Relaxed structures: amorphous Ge24As18Te58

A learned potential made each cell by melting and quenching, and DFT then relaxed it at 0 K.

A cell of the glass, with its volume free (18 As, 24 Ge and 58 Te atoms), relaxed in r2SCAN+rVV10:
100
Lattice="14.86 0 0 0 14.86 0 0 0 14.86" pbc="T T T"
Te 4.701 5.24 0.165
Te 5.755 10.896 0.527
Te 3.454 1.245 0.644
As 0.087 4.199 0.566
Te 8.734 5.442 0.818
Ge 3.285 10.077 0.858
Te 1.674 12.12 0.924
Te 12.546 9.807 1.302
As 10.845 0.437 1.513
Ge 6.559 8.7 1.611
Te 1.217 6.317 1.661
Te 1.189 2.153 1.893
Te 11.947 6.081 2.045
Te 5.645 2.023 2.17
Ge 10.209 10.664 2.17
As 12.579 2.079 2.313
As 12.055 13.485 2.719
As 5.246 5.494 2.946
As 2.776 9.008 3.027
Te 8.053 13.466 3.017
As 9.033 1.03 3.092
Te 8.659 8.793 3.124
Te 3.047 13.225 3.063
Ge 4.929 7.874 3.262
Ge 14.15 6.219 3.431
Te 10.996 3.868 3.461
As 10.232 12.365 3.97
As 3.311 4.465 4.149
Ge 12.697 0.469 4.21
Ge 3.343 10.985 4.467
Te 5.246 0.762 4.651
Te 14.432 8.401 4.837
Ge 14.768 12.242 4.83
Te 14.509 4.034 4.939
Te 7.145 4.456 5.223
As 5.734 10.999 5.269
Te 10.407 1.132 5.368
Te 11.753 9.087 5.39
Te 0.291 0.201 5.463
Ge 4.898 3.172 5.584
Te 10.417 6.655 5.567
Te 5.918 8.409 5.587
Te 2.883 6.198 6.079
Te 1.667 11 6.451
Te 12.63 12.307 6.657
As 13.921 5.256 7.165
Te 9.013 9.836 7.19
Te 3.003 14.63 7.311
Te 8.229 2.973 7.408
Te 8.226 14.303 7.556
Ge 13.769 14.44 7.646
As 11.396 5.453 7.651
Te 5.223 11.347 7.817
As 4.243 3.081 7.977
Ge 4.514 5.551 8.011
Ge 7.749 11.833 8.328
Te 12.043 1.448 8.367
Te 6.887 6.629 8.651
Te 12.448 7.661 8.741
Ge 13.743 3.381 8.785
As 5.991 14.826 8.881
Te 14.076 10.395 9.093
As 6.325 2.488 9.17
Ge 2.431 13.677 9.64
Te 3.781 7.392 9.704
Te 10.191 8.917 9.682
Ge 11.623 11.417 9.695
Te 1.217 2.778 9.967
Te 1.074 7.2 10.016
Te 14.732 14.125 10.06
Te 3.02 11.219 10.487
Te 8.1 11.737 10.94
Te 12.865 4.561 10.956
Ge 7.117 14.173 11.038
Te 9.209 4.752 11.232
Ge 6.814 5.815 11.158
Te 3.666 0.618 11.263
Ge 0.553 5.049 11.428
As 8.69 1.198 11.471
Ge 14.374 9.784 11.643
Te 10.809 14.577 11.925
Te 4.962 4.325 12.055
Ge 0.037 2.063 12.334
Te 12.579 11.607 12.341
Te 6.96 8.068 12.511
As 1.51 10.896 12.643
Te 10.9 7.799 12.859
Te 5.242 13.911 12.885
Ge 12.513 1.344 13.06
Te 13.678 7.703 13.198
Te 1.188 14.7 13.22
As 1.472 3.841 13.416
Te 2.556 8.683 13.58
Ge 9.158 3.84 13.684
Te 7.751 1.673 13.862
Ge 11.158 10.155 14.009
Te 11.691 3.491 14.299
Te 13.657 14.489 14.71
Ge 6.745 6.885 14.799
Te 9.256 11.737 14.831

A cell of the glass, with its volume free (18 As, 24 Ge and 58 Te atoms), relaxed in r2SCAN+rVV10:
100
Lattice="14.8497 0 0 0 14.8497 0 0 0 14.8497" pbc="T T T"
Te 14.179 7.547 0.039
Te 13.675 11.328 0.092
Te 11.534 2.061 0.195
Te 2.015 9.785 0.196
Te 4.399 13.304 0.172
Ge 6.042 0.528 0.258
Te 2.851 2.825 0.305
Te 8.463 14.51 0.56
Te 6.811 6.215 0.795
As 3.099 7.433 0.804
Te 0.599 0.198 1.147
Te 9.476 9.645 1.067
As 12.93 4.042 1.19
As 1.063 6.163 1.456
Ge 12.964 0.583 1.779
Te 11.636 13.193 1.988
Te 5.622 2.365 2.084
As 10.767 4.918 2.054
Te 5.493 10.004 2.44
Te 14.306 11.664 2.845
Ge 7.863 9.027 3
Te 1.825 10.086 3.047
Te 7.948 13.047 2.956
As 8.071 6.576 3.08
Te 11.716 6.808 3.606
Te 3.465 13.669 3.712
As 10.046 14.432 3.747
Te 0.999 7.324 3.835
Ge 13.177 1.367 4.129
Te 11.339 10.361 4.126
Ge 4.863 0.958 4.222
Te 0.612 2.618 4.247
Te 4.134 4.604 4.246
Ge 6.285 5.958 4.697
Te 11.149 2.84 4.815
Te 8.679 10.357 5.112
Ge 0.084 4.979 5.263
Ge 12.435 5.048 5.401
Te 5.275 8.338 5.615
Ge 6.838 14.67 5.57
As 10.622 13.315 5.882
As 2.198 14.409 5.929
Ge 12.926 14.452 5.877
Ge 3.686 2.461 5.979
Te 7.943 4.361 5.98
Te 0.101 12.711 6.041
Te 1.707 9.557 6.527
Te 5.922 12.402 6.568
Te 12.358 10.432 6.731
Ge 3.003 7.154 6.805
As 9.061 0.164 6.887
Te 14.09 8.276 7.074
Te 5.885 1.763 7.568
Ge 3.657 13.246 7.638
Te 11.525 6.07 7.674
Te 0.811 4.891 7.834
Te 13.032 1.111 8.028
As 5.733 8.927 8.176
Ge 7.32 5.373 8.28
Te 8.102 7.839 8.361
Te 4.777 5.003 8.633
Te 0.746 0.61 8.931
As 8.063 13.863 8.903
Ge 10.374 2.314 8.952
Te 9.371 11.482 9.003
As 4.069 7.449 9.18
Te 4.348 0.253 9.342
Ge 13.445 5.225 9.257
Te 2.669 11.547 9.314
Te 13.497 11.54 9.686
Te 8.27 3.803 10.115
Te 0.81 8.462 10.285
Ge 0.019 13.604 10.617
Te 9.415 0.454 10.726
Te 12.235 3.35 10.767
Ge 11.319 13.024 10.772
Te 2.389 3.491 11.232
Ge 10.252 5.337 11.227
As 14.12 6.514 11.31
Ge 8.55 10.817 11.462
Te 12.093 8.19 11.557
Te 6.325 12.147 11.723
Te 8.043 8.214 11.893
Ge 14.06 10.046 11.917
Te 2.098 12.912 12.034
Te 2.971 8.897 12.155
Te 13.117 14.629 12.338
Te 5.244 5.788 12.718
Te 6.292 1.713 12.784
Te 10.529 11.607 12.937
Ge 4.29 3.372 13.027
Te 0.713 2.563 13.285
As 2.8 6.564 13.314
Te 9.365 4.346 13.54
Ge 0.119 13.462 13.944
As 12.762 5.477 14.034
As 6.507 11.908 14.347
Ge 7.604 8.49 14.484
As 5.471 9.691 14.687
As 10.571 6.317 14.805

A cell of the glass, with its volume free (18 As, 24 Ge and 58 Te atoms), relaxed in r2SCAN+rVV10:
100
Lattice="14.8048 0 0 0 14.8048 0 0 0 14.8048" pbc="T T T"
Te 11.162 9.985 -0.001
Te 0.447 11.976 0.104
Ge 6.27 11.757 0.172
Te 8.394 13.225 0.466
Te 0.293 4.046 0.727
Ge 8.269 3.895 1.139
Ge 12.896 11.657 1.165
Ge 11.625 5.091 1.293
As 3.171 14.032 1.253
As 0.705 14.348 1.259
Te 11.788 13.998 1.431
Te 13.513 6.893 1.536
Te 9.316 6.28 1.555
Te 5.817 4.109 2.033
Ge 3.124 7.044 2.246
Te 3.219 1.606 2.343
Te 9.725 1.996 2.31
Ge 11.12 8.832 2.535
Te 14.02 2.259 2.608
Te 1.424 9.012 2.668
Te 5.656 11.471 2.696
As 5.382 7.824 3.018
As 11.749 3.489 3.189
Te 8.744 9.951 3.269
Te 2.397 4.779 3.352
Ge 3.368 12.693 3.358
Te 12.828 10.75 3.637
Te 0.373 13.635 3.814
As 6.332 5.794 4.025
As 5.219 1.177 4.109
Te 10.249 12.533 4.306
Ge 2.668 10.501 4.405
As 1.925 0.77 4.939
Te 7.798 13.959 4.931
Ge 4.237 5.075 5.14
Ge 4.447 8.892 5.079
Te 11.613 0.184 5.22
Te 8.755 3.452 5.269
Te 8.694 7.934 5.251
As 3.938 14.177 5.282
Te 11.716 6.542 5.398
Te 14.325 5.482 5.486
Ge 9.27 0.987 6.078
Te 4.401 2.64 6.182
Te 1.035 10.925 6.384
Te 3.218 7.045 6.571
Te 12.192 9.576 6.668
Te 6.033 10.117 6.751
Te 12.837 2.482 7.237
Te 9.48 9.531 7.378
Te 0.689 14.641 7.374
Te 8.635 4.863 7.663
Te 12.434 12.182 7.759
As 10.945 6.12 7.932
Ge 14.484 5.456 8.079
Ge 2.364 12.581 8.095
Ge 5.596 7.86 8.307
Ge 8.726 0.892 8.545
Te 5.488 13.006 8.565
Te 1.83 4.076 8.724
Te 0.054 7.94 8.774
As 12.431 4.426 8.933
As 12.465 0.606 9.109
Te 8.279 13.149 9.059
Ge 1.18 1.589 9.308
Te 6.716 2.324 9.407
Te 4.062 9.462 9.815
As 13.414 11.008 9.882
Ge 5.351 0.24 10.148
Te 7.827 7.838 10.218
Te 10.429 1.641 10.355
Te 0.976 12.1 10.407
As 13.965 1.683 10.767
Te 10.357 9.969 10.984
Te 2.989 0.798 11.055
Ge 0.746 7.464 11.22
Te 4.237 5.314 11.285
Ge 7.718 10.484 11.336
Ge 3.187 7.737 11.497
Te 11.899 12.294 11.648
Ge 6.488 6.5 12.047
Te 8.5 4.905 12.217
Te 14.47 5.32 12.171
As 12.039 6.315 12.348
Te 14.329 14.352 12.318
Ge 6.185 14.411 12.387
Te 8.614 13.445 12.457
Te 14.631 9.354 12.79
Te 4.579 12.469 13.081
Te 1.905 2.645 13.743
As 8.292 2.766 13.737
Te 11.702 4.028 13.671
Te 12.028 0.498 13.788
As 3.63 8.518 13.791
Te 5.842 1.801 13.856
Ge 3.957 4.53 14.042
Ge 12.808 7.991 14.042
Te 7.557 9.559 14.043
As 5.848 7.546 14.218
As 2.466 6.577 14.728

A cell of the glass, with its volume free (18 As, 24 Ge and 58 Te atoms), relaxed in r2SCAN+rVV10:
100
Lattice="14.8294 0 0 0 14.8294 0 0 0 14.8294" pbc="T T T"
Te 4.508 1.792 0.023
Te 13.022 10.307 0.053
Te 10.09 1.732 0.329
Ge 6.059 12.853 0.317
Te 5.6 4.426 0.37
Te 10.989 12.914 0.46
Ge 10.422 4.292 0.581
Ge 4.737 9.117 0.689
Te 14.15 0.836 1.105
Te 1.496 5.707 1.427
As 12.685 4.8 1.461
Te 8.627 5.913 1.635
Te 2.874 10.687 1.635
Te 11.274 8.641 1.687
Ge 5.161 0.93 2.443
As 12.603 13.92 2.353
Te 5.493 7.511 2.568
Ge 13.117 2.661 2.712
As 14.647 8.74 2.726
As 5.94 13.407 2.705
Te 8.459 13.881 2.921
Ge 3.009 7.053 3.117
Te 6.892 2.713 3.292
As 11.721 6.204 3.296
Te 1.61 13.824 3.445
Te 11.161 1.119 3.58
As 2.985 1.325 3.596
As 2.055 9.254 3.71
As 11.176 10.425 3.831
Te 13.822 10.93 3.927
Te 7.83 10.53 3.975
Te 14.082 6.748 4.412
As 14.661 2.808 4.666
Te 2.856 5.093 4.805
Te 10.604 4.174 4.917
As 14.032 0.465 5.422
Ge 8.116 12.854 5.435
Ge 6.171 2.694 5.764
Te 7.83 6.694 5.789
Ge 2.094 12.752 5.821
Te 11.081 8.787 5.947
Ge 6.913 9.194 6.003
Te 10.836 12.839 5.96
Te 3.866 1.424 6.088
Ge 12.832 3.655 6.108
Te 4.33 9.423 6.424
Te 4.597 12.298 6.493
Ge 6.168 4.959 6.868
Te 0.775 10.702 6.88
Te 8.151 1.721 7.144
Te 3.854 6.161 7.147
Te 1.09 14.716 7.259
Ge 10.186 10.774 7.425
Te 12.502 1.408 7.521
Te 13.328 5.639 7.742
Te 7.682 10.616 8.069
Te 1.262 3.788 8.403
As 9.625 5.377 8.446
Te 6.623 14.676 8.732
Ge 7.257 4.876 9.12
Ge 2.012 11.395 9.114
As 3.2 13.565 9.153
As 13.142 12.688 9.331
As 14.324 2.125 9.441
Te 3.501 2.352 9.355
Te 12.656 8.629 9.468
Ge 11.416 10.926 9.6
Te 10.492 3.287 9.812
Ge 12.957 4.145 9.896
Te 1.644 7.695 9.933
Te 9.135 14.116 9.907
Te 6.647 7.346 10.04
Te 9.468 7.47 10.078
Te 3.538 9.712 10.369
Te 5.245 12.498 10.565
Ge 4.277 4.573 10.696
As 0.079 11.502 10.662
Ge 14.609 9.067 11.125
Te 12.333 14.408 11.083
Te 2.002 0.008 11.244
Te 6.757 3.311 11.158
Ge 7.963 12.343 11.566
As 13.954 5.178 11.922
Te 10.279 10.839 11.991
Ge 4.877 14.694 12.26
Te 2.496 3.89 12.587
Ge 6.213 5.84 12.669
Te 1.231 12.549 12.748
As 11.242 2.361 12.867
Te 11.959 6.482 12.94
As 10.119 4.607 13.005
Ge 12.396 12.324 12.989
Te 13.843 2.917 13.279
Te 3.988 7.787 13.372
Te 7.62 14.216 13.53
Te 0.054 8.518 13.641
Te 8.268 7.181 14.036
Ge 3.324 5.475 14.441
Te 3.636 13.627 14.49
Te 6.812 10.422 14.622

A cell of the glass, with its volume free (18 As, 24 Ge and 58 Te atoms), relaxed in r2SCAN+rVV10:
100
Lattice="14.9314 0 0 0 14.9314 0 0 0 14.9314" pbc="T T T"
Te 1.03 11.798 0.165
Ge 13.366 12.151 0.185
Ge 11.623 0.705 0.259
Te 11.094 7.045 0.502
Ge 9.944 4.66 0.749
Te 0.112 5.946 0.678
Te 5.422 10.394 0.683
Te 8.555 14.085 1.225
Te 7.424 5.204 1.512
Te 9.586 10.495 1.661
As 1.128 13.889 1.88
Te 3.794 13.794 2.111
Te 10.66 2.616 2.24
As 13.005 6.645 2.221
Te 12.758 13.241 2.502
As 8.662 7.328 2.553
Te 13.796 9.131 2.613
Ge 7.139 10.57 2.689
Te 14.663 2.189 2.814
Ge 0.763 4.674 2.835
Te 3.244 4.017 3.173
As 0.064 12.54 3.701
Te 6.778 8.373 4.116
As 10.067 6.104 4.158
Te 2.851 8.342 4.174
Ge 3.482 0.165 4.308
Ge 1.916 2.064 4.296
Ge 12.363 2.945 4.434
Ge 0.28 8.152 4.588
Te 6.669 12.329 4.618
Te 10.858 8.562 4.799
Te 14.617 5.635 5.052
Te 11.848 0.352 5.185
As 9.07 11.574 5.41
Te 5.289 1.602 5.539
Te 9.23 2.791 5.507
Ge 14.754 14.415 5.505
Te 8.209 5.386 5.806
Ge 12.493 10.775 6.24
Te 2.733 13.542 6.219
As 8.979 9.266 6.517
Ge 7.146 14.77 6.749
Te 1.42 2.487 6.84
Ge 3.173 8.089 6.763
Te 14.652 9.22 6.899
Te 3.568 4.589 7.153
Te 5.433 7.017 7.491
Te 14.026 12.659 7.53
Te 9.603 13.152 7.451
Ge 3.565 0.82 7.664
As 1.659 6.331 7.717
Te 11.707 5.654 7.838
Te 12.375 1.535 7.865
Te 8.056 2.076 7.892
Te 2.858 10.324 8.106
Te 10.932 9.958 8.397
Te 5.485 10.467 8.904
Ge 12.679 7.919 9.067
Te 14.202 4.784 9.183
Te 5.978 14.277 9.175
Te 12.307 14.12 9.316
As 7.977 12.507 9.492
Te 1.184 14.488 9.712
Te 8.15 5.789 10.168
Ge 4.818 6.344 10.196
Te 2.232 7.142 10.156
Ge 10.734 5.029 10.391
Te 1.879 3.697 10.564
Te 12.936 2.664 10.654
Te 14.41 10.777 10.736
Ge 5.25 8.799 10.922
Te 9.86 0.861 10.995
Ge 0.399 1.575 11.18
As 3.236 12.171 11.27
Te 6.028 2.398 11.359
Te 11.378 7.448 11.533
As 8.525 13.651 11.643
Ge 3.646 1.07 11.721
As 0.864 12.786 11.774
Te 7.679 9.361 12.053
Te 13.955 7.011 12.548
Te 3.456 9.885 12.565
As 10.284 12.074 12.58
Ge 7.907 5.179 12.711
As 1.923 4.496 13.098
Ge 14.716 9.535 13.128
Te 12.355 13.667 13.138
Te 4.129 13.759 13.184
As 10.081 4.104 13.296
Te 4.167 5.861 13.317
As 5.963 3.846 13.496
As 0.386 0.877 13.593
Ge 9.824 1.658 13.553
As 6.652 11.399 13.564
Te 2.701 2.153 14.16
Te 7.453 7.355 14.174
Te 13.484 2.581 14.313
Te 7.423 0.959 14.367
Te 12.317 9.923 14.379
Ge 8.83 12.026 14.619

A cell of the glass, with its volume free (18 As, 24 Ge and 58 Te atoms), relaxed in r2SCAN+rVV10:
100
Lattice="14.8704 0 0 0 14.8704 0 0 0 14.8704" pbc="T T T"
As 2.471 5.197 0.08
As 8.715 8.787 0.085
Te 9.506 11.359 0.254
Ge 13.056 13.951 0.325
Te 5.05 5.226 0.442
As 5.41 13.59 0.459
Te 2.705 8.976 0.91
Te 2.66 1.182 1.118
Te 6.722 0.874 1.243
Te 13.192 11.475 1.271
Te 14.059 7.403 1.369
Te 8.423 3.972 1.468
Te 11.158 4.533 1.519
Ge 5.075 9.634 1.798
Te 2.22 12.447 2.398
Te 13.495 0.36 2.58
Te 0.008 3.911 2.747
Te 8.586 8.253 2.707
Te 5.944 7.539 3.044
Ge 1.191 9.868 3.038
Ge 14.587 12.89 2.993
Te 8.681 14.226 2.995
Te 5.732 11.831 3.1
Ge 2.115 2.521 3.291
As 11.96 5.735 3.801
Te 1.289 6.168 3.832
Te 10.434 11.855 3.799
Te 11.877 8.399 3.889
Te 3.633 4.467 4.221
Te 9.859 1.421 4.319
Te 5.527 1.867 4.575
Te 2.987 8.9 4.895
Te 9.744 5.107 5.058
As 1.07 1.314 5.202
Te 14.518 11.642 5.274
Ge 6.546 11.2 5.508
Te 2.276 13.954 5.834
Ge 10.177 9.027 5.888
Ge 12.046 12.157 5.859
As 8.983 11.21 6.03
As 6.903 3.269 6.283
Ge 4.462 0.297 6.418
Te 13.696 4.933 6.64
As 5.772 9.144 6.605
Ge 8.618 1.544 6.666
As 1.968 2.984 6.822
Te 12.135 14.588 6.791
As 8.67 7.435 7.038
Ge 5.927 13.227 6.968
Ge 11.198 4.732 7.206
As 1.832 9.347 7.241
Te 11.768 10.251 7.663
Te 8.228 14.127 7.871
Te 5.188 5.811 8.12
As 3.562 1.694 8.249
Te 14.573 2.54 8.225
Ge 4.055 9.915 8.228
Ge 5.503 3.205 8.345
Te 1.687 6.939 8.256
Te 10.331 2.581 8.43
Te 7.711 9.552 8.388
Te 10.505 6.721 8.816
As 14.089 7.714 8.764
Te 4.351 12.421 8.9
As 13.247 13.46 8.863
Te 0.69 14.725 9.387
Ge 8.626 4.609 9.984
Te 14.595 9.999 10.08
Te 6.866 2.281 10.318
Te 4.327 8.995 10.647
As 1.368 4.149 10.719
Te 13.188 6.197 10.738
As 5.066 6.444 10.674
Te 11.921 14.816 10.701
Te 9.686 11.694 10.998
Te 7.544 7.1 11.21
Ge 13.887 3.421 11.287
Ge 14.417 0.868 11.626
Te 10.71 9.135 11.576
Te 2.63 2.168 11.904
Te 7.067 13.33 11.928
Te 10.082 4.151 12.207
Ge 11.833 12.675 12.324
Te 2.092 6.107 12.483
Te 14.796 9.32 12.73
Te 3.514 11.874 12.895
Te 6.084 3.725 13.102
As 4.723 14.22 13.057
Ge 14.292 6.442 13.414
Ge 8.138 5.593 13.477
Te 0.202 13.891 13.515
As 12.23 9.871 13.569
Te 14.025 3.411 14.026
Te 10.798 14.523 14.096
Ge 8.299 2.261 14.165
Te 6.207 9.622 14.223
Ge 7.174 12.162 14.235
Ge 1.759 2.944 14.264
Te 11.684 7.504 14.696
Ge 1.478 11.455 14.729
